Relaxed structures from a DFT study of CH2OH adsorbed on Al-terminated RuAl(100)

They can include metastable forms and reference structures, such as a clean host or a free molecule. Learned potentials proposed many of the starting structures, and made any amorphous part.

A slab (Al48CH3ORu36), relaxed in rev-vdW-DF2 with the first 48 atoms held:
89
Lattice="10.7907 0 0 -4.1503 9.9606 0 0 0 25" pbc="T T F"
Al 0 0 6
Al 4.15 0.83 6
Al 8.3 1.66 6
Al 1.66 2.49 6
Al 5.81 3.32 6
Al -0.83 4.15 6
Al 3.32 4.98 6
Al 7.471 5.81 6
Al 0.83 6.64 6
Al 4.98 7.471 6
Al -1.66 8.3 6
Al 2.49 9.131 6
Ru 2.075 0.415 7.496
Ru 6.225 1.245 7.496
Ru -0.415 2.075 7.496
Ru 3.735 2.905 7.496
Ru 7.886 3.735 7.496
Ru 1.245 4.565 7.496
Ru 5.395 5.395 7.496
Ru -1.245 6.225 7.496
Ru 2.905 7.056 7.496
Ru 7.055 7.886 7.496
Ru 0.415 8.716 7.496
Ru 4.565 9.546 7.496
Al 0 0 8.993
Al 4.15 0.83 8.993
Al 8.3 1.66 8.993
Al 1.66 2.49 8.993
Al 5.81 3.32 8.993
Al -0.83 4.15 8.993
Al 3.32 4.98 8.993
Al 7.471 5.81 8.993
Al 0.83 6.64 8.993
Al 4.98 7.471 8.993
Al -1.66 8.3 8.993
Al 2.49 9.131 8.993
Ru 2.075 0.415 10.489
Ru 6.225 1.245 10.489
Ru -0.415 2.075 10.489
Ru 3.735 2.905 10.489
Ru 7.886 3.735 10.489
Ru 1.245 4.565 10.489
Ru 5.395 5.395 10.489
Ru -1.245 6.225 10.489
Ru 2.905 7.056 10.489
Ru 7.055 7.886 10.489
Ru 0.415 8.716 10.489
Ru 4.565 9.546 10.489
Al 4.155 0.837 11.986
Al 8.285 1.657 11.972
Al 1.663 2.495 11.968
Al 5.806 3.313 11.977
Al -0.834 4.163 11.972
Al 3.324 4.965 11.972
Al 7.475 5.815 11.976
Al 0.825 6.64 11.969
Al 4.993 7.472 11.97
Al -1.663 8.295 11.98
Al 2.494 9.135 11.968
Al -4.149 9.957 11.968
Ru 2.088 0.413 13.501
Ru -0.429 2.083 13.513
Ru 7.882 3.737 13.529
Ru 1.243 4.568 13.525
Ru 5.398 5.392 13.527
Ru 2.92 7.045 13.511
Ru 0.409 8.726 13.499
Ru 4.57 9.545 13.526
Ru 6.198 1.235 13.558
Ru 3.736 2.878 13.556
Ru -1.248 6.246 13.562
Ru 7.074 7.89 13.552
Al 0.023 0.017 14.773
Al 8.283 1.654 14.788
Al 1.651 2.472 14.774
Al 5.805 3.313 14.806
Al -0.83 4.159 14.793
Al 3.321 4.962 14.788
Al 7.469 5.813 14.807
Al 0.842 6.668 14.774
Al 4.992 7.474 14.791
Al 2.478 9.114 14.772
Al -1.635 8.346 14.904
Al 4.127 0.801 15.014
O -1.34 8.921 16.766
C 3.738 0.155 16.936
H -1.247 8.292 17.505
H 0.478 9.733 17.462
H 3.2 0.842 17.608

A slab (Al48CH3ORu36), relaxed in rev-vdW-DF2 with the first 48 atoms held:
89
Lattice="10.7907 0 0 -4.1503 9.9606 0 0 0 25" pbc="T T F"
Al 0 0 6
Al 4.15 0.83 6
Al 8.3 1.66 6
Al 1.66 2.49 6
Al 5.81 3.32 6
Al -0.83 4.15 6
Al 3.32 4.98 6
Al 7.471 5.81 6
Al 0.83 6.64 6
Al 4.98 7.471 6
Al -1.66 8.3 6
Al 2.49 9.131 6
Ru 2.075 0.415 7.496
Ru 6.225 1.245 7.496
Ru -0.415 2.075 7.496
Ru 3.735 2.905 7.496
Ru 7.886 3.735 7.496
Ru 1.245 4.565 7.496
Ru 5.395 5.395 7.496
Ru -1.245 6.225 7.496
Ru 2.905 7.056 7.496
Ru 7.055 7.886 7.496
Ru 0.415 8.716 7.496
Ru 4.565 9.546 7.496
Al 0 0 8.993
Al 4.15 0.83 8.993
Al 8.3 1.66 8.993
Al 1.66 2.49 8.993
Al 5.81 3.32 8.993
Al -0.83 4.15 8.993
Al 3.32 4.98 8.993
Al 7.471 5.81 8.993
Al 0.83 6.64 8.993
Al 4.98 7.471 8.993
Al -1.66 8.3 8.993
Al 2.49 9.131 8.993
Ru 2.075 0.415 10.489
Ru 6.225 1.245 10.489
Ru -0.415 2.075 10.489
Ru 3.735 2.905 10.489
Ru 7.886 3.735 10.489
Ru 1.245 4.565 10.489
Ru 5.395 5.395 10.489
Ru -1.245 6.225 10.489
Ru 2.905 7.056 10.489
Ru 7.055 7.886 10.489
Ru 0.415 8.716 10.489
Ru 4.565 9.546 10.489
Al 8.319 1.663 11.95
Al -0.832 4.134 11.95
Al 0.83 6.655 11.947
Al 4.12 0.829 11.979
Al 1.67 2.462 11.982
Al 5.807 3.325 11.953
Al 3.323 4.979 11.955
Al 7.466 5.813 11.957
Al 4.981 7.473 11.959
Al -1.671 8.323 11.983
Al 2.487 9.123 11.951
Al -4.124 9.959 11.996
Ru 6.257 1.255 13.469
Ru -0.403 2.06 13.522
Ru 3.731 2.9 13.543
Ru 7.885 3.738 13.526
Ru 1.24 4.596 13.486
Ru 5.391 5.391 13.5
Ru -1.238 6.188 13.493
Ru 2.9 7.055 13.519
Ru 7.053 7.891 13.537
Ru 0.404 8.723 13.525
Ru 4.546 9.542 13.524
Ru 2.071 0.391 13.906
Al 4.307 0.867 14.781
Al 8.308 1.673 14.772
Al 1.627 2.626 14.784
Al 5.814 3.327 14.777
Al -0.826 4.124 14.776
Al 3.325 4.989 14.779
Al 7.456 5.815 14.778
Al 0.83 6.653 14.778
Al 4.976 7.453 14.773
Al -1.635 8.143 14.779
Al 2.478 9.13 14.775
Al 6.487 9.944 14.879
C 2.015 0.046 16.142
H -1.734 9.062 16.626
O 0.549 0.058 16.672
H 2.501 0.82 16.767
H -3.75 9.229 17.231
